Relaxed structures from a DFT study of CHCHCHCHCH adsorbed on Si-terminated MnP-type RhSi(011) (axes b < a < c)

They can include metastable forms and reference structures, such as a clean host or a free molecule. Learned potentials proposed many of the starting structures, and made any amorphous part.

A slab (C5H5Rh48Si48), relaxed in rev-vdW-DF2 with the first 48 atoms held:
106
Lattice="13.2151 0 0 -5.5688 11.9845 0 0 0 25" pbc="T T F"
Si 12.645 1.027 6
Si 5.431 1.414 6
Si 7.949 4.023 6
Si 0.735 4.41 6
Si 3.253 7.019 6
Si 9.255 7.406 6
Si -1.443 10.016 6
Si 4.559 10.403 6
Rh 10.353 0.718 6.726
Rh 1.421 2.201 6.726
Rh 5.657 3.714 6.726
Rh 9.94 5.197 6.726
Rh 0.961 6.71 6.726
Rh 5.244 8.194 6.726
Rh -3.735 9.707 6.726
Rh 0.548 11.19 6.726
Rh 3.475 0.243 6.992
Rh 7.711 1.756 6.992
Rh -1.221 3.239 6.992
Rh 3.015 4.752 6.992
Rh 7.298 6.235 6.992
Rh -1.681 7.748 6.992
Rh 2.602 9.231 6.992
Rh 6.838 10.744 6.992
Si 3.701 2.543 7.718
Si 9.702 2.93 7.718
Si -0.995 5.539 7.718
Si 5.006 5.926 7.718
Si 7.524 8.535 7.718
Si 0.31 8.922 7.718
Si 2.828 11.531 7.718
Si -4.386 11.918 7.718
Si 0.161 2.173 8.795
Si 6.162 2.559 8.795
Si 8.68 5.169 8.795
Si 1.466 5.556 8.795
Si 3.984 8.165 8.795
Si -3.23 8.552 8.795
Si -0.712 11.161 8.795
Si 5.289 11.548 8.795
Rh 6.848 0.35 9.521
Rh 11.084 1.863 9.521
Rh 2.152 3.346 9.521
Rh 6.388 4.859 9.521
Rh -2.544 6.343 9.521
Rh 1.692 7.856 9.521
Rh 5.975 9.339 9.521
Rh -3.004 10.852 9.521
Rh 4.221 1.385 9.739
Rh 8.438 2.917 9.739
Rh -0.475 4.387 9.722
Rh 8.047 7.393 9.742
Rh -0.954 8.91 9.73
Rh 3.351 10.382 9.732
Rh 3.738 5.904 9.755
Rh 7.582 11.937 9.761
Si 9.117 0.705 10.482
Si 1.946 1.12 10.502
Si 4.402 3.708 10.494
Si 10.444 4.082 10.466
Si -0.267 6.694 10.471
Si 5.749 7.072 10.478
Si 8.239 9.705 10.486
Si 1.061 10.062 10.461
Si 5.627 0.445 11.597
Si 0.941 3.404 11.631
Si 11.666 0.75 11.659
Si 6.976 3.765 11.661
Si 9.419 6.438 11.661
Si 2.303 6.733 11.669
Si 4.729 9.418 11.66
Si -2.429 9.775 11.663
Rh -1.401 3.143 12.218
Rh -1.696 7.556 12.243
Rh 2.426 9.125 12.244
Rh 3.335 0.117 12.253
Rh 7.701 1.556 12.272
Rh 2.972 4.506 12.338
Rh 7.116 6.139 12.258
Rh 6.802 10.513 12.256
Rh 0.642 1.111 12.446
Rh 5.024 2.641 12.453
Rh 9.216 4.142 12.479
Rh 0.301 5.601 12.483
Rh 4.521 7.129 12.491
Rh 8.827 8.617 12.486
Rh -0.165 10.129 12.467
Rh 4.124 11.598 12.496
Si 9.923 1.934 13.042
Si -2.001 5.321 13.022
Si 0.53 7.911 13.023
Si 1.82 11.305 13.033
Si 5.208 4.923 13.07
Si 6.511 8.316 13.072
Si -4.23 10.908 13.216
Si 2.566 2.499 13.59
C 3.75 1.171 14.178
H 4.834 1.317 14.346
C 1.025 1.966 14.515
C -2.295 11.876 14.57
H 0.215 2.673 14.719
H -1.56 11.12 14.873
C 0.871 0.667 15.004
C -3.694 11.562 14.973
H -0.075 0.402 15.493
H -3.778 10.846 15.798

A slab (C5H5Rh48Si48), relaxed in rev-vdW-DF2 with the first 48 atoms held:
106
Lattice="13.2151 0 0 -5.5688 11.9845 0 0 0 25" pbc="T T F"
Si 12.645 1.027 6
Si 5.431 1.414 6
Si 7.949 4.023 6
Si 0.735 4.41 6
Si 3.253 7.019 6
Si 9.255 7.406 6
Si -1.443 10.016 6
Si 4.559 10.403 6
Rh 10.353 0.718 6.726
Rh 1.421 2.201 6.726
Rh 5.657 3.714 6.726
Rh 9.94 5.197 6.726
Rh 0.961 6.71 6.726
Rh 5.244 8.194 6.726
Rh -3.735 9.707 6.726
Rh 0.548 11.19 6.726
Rh 3.475 0.243 6.992
Rh 7.711 1.756 6.992
Rh -1.221 3.239 6.992
Rh 3.015 4.752 6.992
Rh 7.298 6.235 6.992
Rh -1.681 7.748 6.992
Rh 2.602 9.231 6.992
Rh 6.838 10.744 6.992
Si 3.701 2.543 7.718
Si 9.702 2.93 7.718
Si -0.995 5.539 7.718
Si 5.006 5.926 7.718
Si 7.524 8.535 7.718
Si 0.31 8.922 7.718
Si 2.828 11.531 7.718
Si -4.386 11.918 7.718
Si 0.161 2.173 8.795
Si 6.162 2.559 8.795
Si 8.68 5.169 8.795
Si 1.466 5.556 8.795
Si 3.984 8.165 8.795
Si -3.23 8.552 8.795
Si -0.712 11.161 8.795
Si 5.289 11.548 8.795
Rh 6.848 0.35 9.521
Rh 11.084 1.863 9.521
Rh 2.152 3.346 9.521
Rh 6.388 4.859 9.521
Rh -2.544 6.343 9.521
Rh 1.692 7.856 9.521
Rh 5.975 9.339 9.521
Rh -3.004 10.852 9.521
Rh 8.441 2.922 9.734
Rh -0.472 4.386 9.733
Rh 3.744 5.917 9.73
Rh -0.953 8.912 9.73
Rh 3.353 10.385 9.732
Rh 7.572 11.921 9.735
Rh 4.217 1.386 9.759
Rh 8.054 7.405 9.754
Si 9.119 0.712 10.474
Si 1.929 1.092 10.524
Si 4.404 3.716 10.461
Si 10.451 4.081 10.482
Si -0.266 6.695 10.468
Si 5.753 7.08 10.487
Si 8.237 9.718 10.515
Si 1.065 10.066 10.457
Si 5.625 0.455 11.628
Si 11.69 0.768 11.637
Si -2.457 9.766 11.628
Si 0.937 3.369 11.687
Si 7.013 3.804 11.665
Si 9.423 6.464 11.675
Si 2.308 6.764 11.659
Si 4.737 9.431 11.661
Rh -1.691 7.562 12.24
Rh 6.778 10.515 12.239
Rh 3.378 0.12 12.282
Rh 7.697 1.579 12.256
Rh -1.391 3.144 12.259
Rh 3.003 4.559 12.251
Rh 7.128 6.163 12.274
Rh 2.429 9.14 12.251
Rh 5.018 2.635 12.434
Rh -0.173 10.131 12.443
Rh 0.664 1.065 12.51
Rh 9.232 4.158 12.5
Rh 0.314 5.6 12.471
Rh 4.525 7.148 12.501
Rh 8.822 8.659 12.53
Rh 4.122 11.621 12.487
Si 9.929 1.937 13.032
Si 5.217 4.926 13.048
Si -1.985 5.334 13.027
Si 0.533 7.915 13.021
Si 1.824 11.314 13.027
Si 6.509 8.33 13.088
Si 2.724 2.341 13.175
Si -4.246 10.791 13.639
C -2.53 11.169 14.282
H -1.78 10.379 14.43
C 0.342 0.08 14.585
C 3.365 0.473 14.728
C 0.94 1.322 14.85
H 6.913 11.98 14.765
C 2.409 1.596 14.943
H 4.382 0.662 15.095
H 0.312 2.14 15.225
H 2.691 2.241 15.786

A slab (C5H5Rh48Si48), relaxed in rev-vdW-DF2 with the first 48 atoms held:
106
Lattice="13.2151 0 0 -5.5688 11.9845 0 0 0 25" pbc="T T F"
Si 12.645 1.027 6
Si 5.431 1.414 6
Si 7.949 4.023 6
Si 0.735 4.41 6
Si 3.253 7.019 6
Si 9.255 7.406 6
Si -1.443 10.016 6
Si 4.559 10.403 6
Rh 10.353 0.718 6.726
Rh 1.421 2.201 6.726
Rh 5.657 3.714 6.726
Rh 9.94 5.197 6.726
Rh 0.961 6.71 6.726
Rh 5.244 8.194 6.726
Rh -3.735 9.707 6.726
Rh 0.548 11.19 6.726
Rh 3.475 0.243 6.992
Rh 7.711 1.756 6.992
Rh -1.221 3.239 6.992
Rh 3.015 4.752 6.992
Rh 7.298 6.235 6.992
Rh -1.681 7.748 6.992
Rh 2.602 9.231 6.992
Rh 6.838 10.744 6.992
Si 3.701 2.543 7.718
Si 9.702 2.93 7.718
Si -0.995 5.539 7.718
Si 5.006 5.926 7.718
Si 7.524 8.535 7.718
Si 0.31 8.922 7.718
Si 2.828 11.531 7.718
Si -4.386 11.918 7.718
Si 0.161 2.173 8.795
Si 6.162 2.559 8.795
Si 8.68 5.169 8.795
Si 1.466 5.556 8.795
Si 3.984 8.165 8.795
Si -3.23 8.552 8.795
Si -0.712 11.161 8.795
Si 5.289 11.548 8.795
Rh 6.848 0.35 9.521
Rh 11.084 1.863 9.521
Rh 2.152 3.346 9.521
Rh 6.388 4.859 9.521
Rh -2.544 6.343 9.521
Rh 1.692 7.856 9.521
Rh 5.975 9.339 9.521
Rh -3.004 10.852 9.521
Rh 4.226 1.394 9.714
Rh 8.44 2.925 9.736
Rh -0.467 4.392 9.726
Rh 3.745 5.914 9.737
Rh -0.958 8.911 9.723
Rh 3.354 10.383 9.732
Rh 7.564 11.909 9.721
Rh 8.066 7.412 9.771
Si 9.126 0.707 10.484
Si 1.931 1.081 10.465
Si 4.421 3.697 10.486
Si 10.47 4.075 10.475
Si -0.268 6.694 10.487
Si 5.754 7.074 10.49
Si 8.268 9.713 10.488
Si 1.06 10.066 10.468
Si 9.463 6.383 11.638
Si 5.609 0.465 11.659
Si 11.701 0.776 11.664
Si 0.903 3.445 11.68
Si 6.976 3.768 11.659
Si 2.308 6.768 11.675
Si 4.754 9.441 11.674
Si -2.445 9.809 11.68
Rh 3.313 0.171 12.203
Rh -1.682 7.584 12.221
Rh 2.439 9.144 12.249
Rh 6.876 10.532 12.218
Rh 7.71 1.561 12.267
Rh -1.404 3.163 12.251
Rh 2.999 4.559 12.26
Rh 7.118 6.131 12.256
Rh 9.196 4.128 12.422
Rh 0.701 1.128 12.456
Rh 4.999 2.63 12.511
Rh 0.288 5.619 12.498
Rh 4.541 7.16 12.509
Rh 8.867 8.507 12.544
Rh -0.169 10.146 12.467
Rh 4.151 11.616 12.496
Si 0.543 7.923 13.035
Si 1.83 11.317 13.024
Si 9.943 1.949 13.062
Si 2.688 2.3 13.062
Si 5.226 4.935 13.052
Si 6.561 8.333 13.068
Si -2.008 5.337 13.259
Si -4.156 10.925 13.284
H -2.29 8.239 14.227
C -3.35 8.154 14.591
C 10.275 5.656 14.835
C -3.882 10.575 15.083
C 9.644 6.832 15.156
H 10.079 4.795 15.485
C -3.649 9.303 15.475
H -3.951 11.367 15.835
H 8.902 6.801 15.968
H -3.595 9.076 16.551

A slab (C5H5Rh48Si48), relaxed in rev-vdW-DF2 with the first 48 atoms held:
106
Lattice="13.2151 0 0 -5.5688 11.9845 0 0 0 25" pbc="T T F"
Si 12.645 1.027 6
Si 5.431 1.414 6
Si 7.949 4.023 6
Si 0.735 4.41 6
Si 3.253 7.019 6
Si 9.255 7.406 6
Si -1.443 10.016 6
Si 4.559 10.403 6
Rh 10.353 0.718 6.726
Rh 1.421 2.201 6.726
Rh 5.657 3.714 6.726
Rh 9.94 5.197 6.726
Rh 0.961 6.71 6.726
Rh 5.244 8.194 6.726
Rh -3.735 9.707 6.726
Rh 0.548 11.19 6.726
Rh 3.475 0.243 6.992
Rh 7.711 1.756 6.992
Rh -1.221 3.239 6.992
Rh 3.015 4.752 6.992
Rh 7.298 6.235 6.992
Rh -1.681 7.748 6.992
Rh 2.602 9.231 6.992
Rh 6.838 10.744 6.992
Si 3.701 2.543 7.718
Si 9.702 2.93 7.718
Si -0.995 5.539 7.718
Si 5.006 5.926 7.718
Si 7.524 8.535 7.718
Si 0.31 8.922 7.718
Si 2.828 11.531 7.718
Si -4.386 11.918 7.718
Si 0.161 2.173 8.795
Si 6.162 2.559 8.795
Si 8.68 5.169 8.795
Si 1.466 5.556 8.795
Si 3.984 8.165 8.795
Si -3.23 8.552 8.795
Si -0.712 11.161 8.795
Si 5.289 11.548 8.795
Rh 6.848 0.35 9.521
Rh 11.084 1.863 9.521
Rh 2.152 3.346 9.521
Rh 6.388 4.859 9.521
Rh -2.544 6.343 9.521
Rh 1.692 7.856 9.521
Rh 5.975 9.339 9.521
Rh -3.004 10.852 9.521
Rh 4.224 1.396 9.73
Rh 8.439 2.926 9.725
Rh -0.466 4.402 9.743
Rh 3.743 5.916 9.723
Rh 8.036 7.385 9.723
Rh -0.957 8.911 9.731
Rh 7.569 11.905 9.737
Rh 3.352 10.381 9.753
Si 9.121 0.721 10.46
Si 1.928 1.084 10.486
Si 4.436 3.715 10.48
Si 10.445 4.084 10.481
Si -0.284 6.718 10.493
Si 5.703 7.085 10.544
Si 8.247 9.688 10.481
Si 1.061 10.064 10.461
Si 2.29 6.776 11.597
Si 4.75 9.405 11.65
Si 5.605 0.444 11.653
Si 11.717 0.788 11.669
Si 0.935 3.448 11.661
Si 6.967 3.818 11.69
Si 9.444 6.465 11.662
Si -2.383 9.761 11.674
Rh 7.701 1.585 12.236
Rh 3.022 4.553 12.223
Rh 7.123 6.186 12.221
Rh 3.313 0.157 12.255
Rh -1.381 3.169 12.257
Rh -1.666 7.556 12.309
Rh 2.463 9.124 12.265
Rh 6.819 10.544 12.268
Rh -0.147 10.117 12.447
Rh 0.722 1.169 12.512
Rh 5.014 2.62 12.452
Rh 9.222 4.168 12.496
Rh 0.338 5.63 12.465
Rh 8.831 8.63 12.505
Rh 4.135 11.617 12.457
Rh 4.464 7.119 12.741
Si 9.928 1.946 13.009
Si -4.16 10.931 13.032
Si 1.822 11.346 13.012
Si 2.733 2.347 13.07
Si -1.984 5.335 13.056
Si 6.534 8.299 13.083
Si 5.33 4.898 13.31
Si 0.578 7.896 13.281
C 2.014 8.444 14.35
H 2.624 5.781 14.526
C 3.258 7.794 14.728
C 3.499 6.409 14.758
H 1.814 9.343 14.945
C 5.402 4.899 15.176
H 3.977 8.438 15.252
C 4.483 5.75 15.661
H 6.065 4.314 15.818
H 4.355 5.926 16.738

A slab (C5H5Rh48Si48), relaxed in rev-vdW-DF2 with the first 48 atoms held:
106
Lattice="13.2151 0 0 -5.5688 11.9845 0 0 0 25" pbc="T T F"
Si 12.645 1.027 6
Si 5.431 1.414 6
Si 7.949 4.023 6
Si 0.735 4.41 6
Si 3.253 7.019 6
Si 9.255 7.406 6
Si -1.443 10.016 6
Si 4.559 10.403 6
Rh 10.353 0.718 6.726
Rh 1.421 2.201 6.726
Rh 5.657 3.714 6.726
Rh 9.94 5.197 6.726
Rh 0.961 6.71 6.726
Rh 5.244 8.194 6.726
Rh -3.735 9.707 6.726
Rh 0.548 11.19 6.726
Rh 3.475 0.243 6.992
Rh 7.711 1.756 6.992
Rh -1.221 3.239 6.992
Rh 3.015 4.752 6.992
Rh 7.298 6.235 6.992
Rh -1.681 7.748 6.992
Rh 2.602 9.231 6.992
Rh 6.838 10.744 6.992
Si 3.701 2.543 7.718
Si 9.702 2.93 7.718
Si -0.995 5.539 7.718
Si 5.006 5.926 7.718
Si 7.524 8.535 7.718
Si 0.31 8.922 7.718
Si 2.828 11.531 7.718
Si -4.386 11.918 7.718
Si 0.161 2.173 8.795
Si 6.162 2.559 8.795
Si 8.68 5.169 8.795
Si 1.466 5.556 8.795
Si 3.984 8.165 8.795
Si -3.23 8.552 8.795
Si -0.712 11.161 8.795
Si 5.289 11.548 8.795
Rh 6.848 0.35 9.521
Rh 11.084 1.863 9.521
Rh 2.152 3.346 9.521
Rh 6.388 4.859 9.521
Rh -2.544 6.343 9.521
Rh 1.692 7.856 9.521
Rh 5.975 9.339 9.521
Rh -3.004 10.852 9.521
Rh 4.225 1.393 9.73
Rh -0.463 4.396 9.714
Rh 3.741 5.912 9.72
Rh -0.954 8.906 9.731
Rh 3.346 10.384 9.734
Rh 7.567 11.91 9.732
Rh 8.462 2.966 9.805
Rh 8.041 7.377 9.764
Si 9.112 0.711 10.486
Si 1.93 1.085 10.482
Si 4.425 3.708 10.477
Si 10.481 4.111 10.457
Si -0.28 6.7 10.496
Si 5.755 7.048 10.472
Si 8.247 9.706 10.456
Si 1.052 10.064 10.48
Si 9.478 6.414 11.636
Si 4.718 9.434 11.644
Si 5.606 0.442 11.667
Si 11.695 0.776 11.654
Si 0.89 3.448 11.664
Si 6.904 3.771 11.685
Si 2.282 6.76 11.663
Si -2.383 9.772 11.664
Rh -1.42 3.146 12.183
Rh 2.99 4.551 12.211
Rh 6.823 10.555 12.245
Rh 3.298 0.158 12.26
Rh 7.683 1.543 12.285
Rh -1.7 7.567 12.278
Rh 2.432 9.124 12.254
Rh 7.19 6.078 12.395
Rh 4.536 7.108 12.441
Rh 8.822 8.608 12.445
Rh 0.698 1.159 12.494
Rh 4.977 2.607 12.467
Rh 9.162 4.076 12.498
Rh 0.274 5.608 12.507
Rh -0.162 10.133 12.497
Rh 4.13 11.596 12.489
Si 9.942 1.895 13.04
Si 6.499 8.328 12.968
Si -4.164 10.917 13.019
Si 1.824 11.306 13.049
Si 2.687 2.347 13.065
Si 0.524 7.915 13.059
Si -2.01 5.368 13.238
Si 5.158 4.916 13.289
C 10.018 4.658 14.496
C 7.737 5.95 14.541
C 8.606 4.764 14.612
H 8.31 6.869 14.727
H 10.443 3.793 15.023
H 8.112 3.896 15.068
C 5.42 5.186 15.118
C 6.574 5.778 15.47
H 4.657 4.958 15.87
H 6.767 6.066 16.514
